Relaxed crystal structures

Ac3Pt8In (R3m), relaxed in r2SCAN:
{"group": "R3m", "cell": {"a": 5.607, "c": 27.18}, "sites": [["Ac", "3a", 0, 0, 0], ["Ac", "3a", 0, 0, 0.1293], ["Ac", "3a", 0, 0, 0.5164], ["Pt", "3a", 0, 0, 0.3171], ["Pt", "3a", 0, 0, 0.818], ["Pt", "9b", 0.1657, 0.8343, 0.4014], ["Pt", "9b", 0.1683, 0.8317, 0.9012], ["In", "3a", 0, 0, 0.645]]}
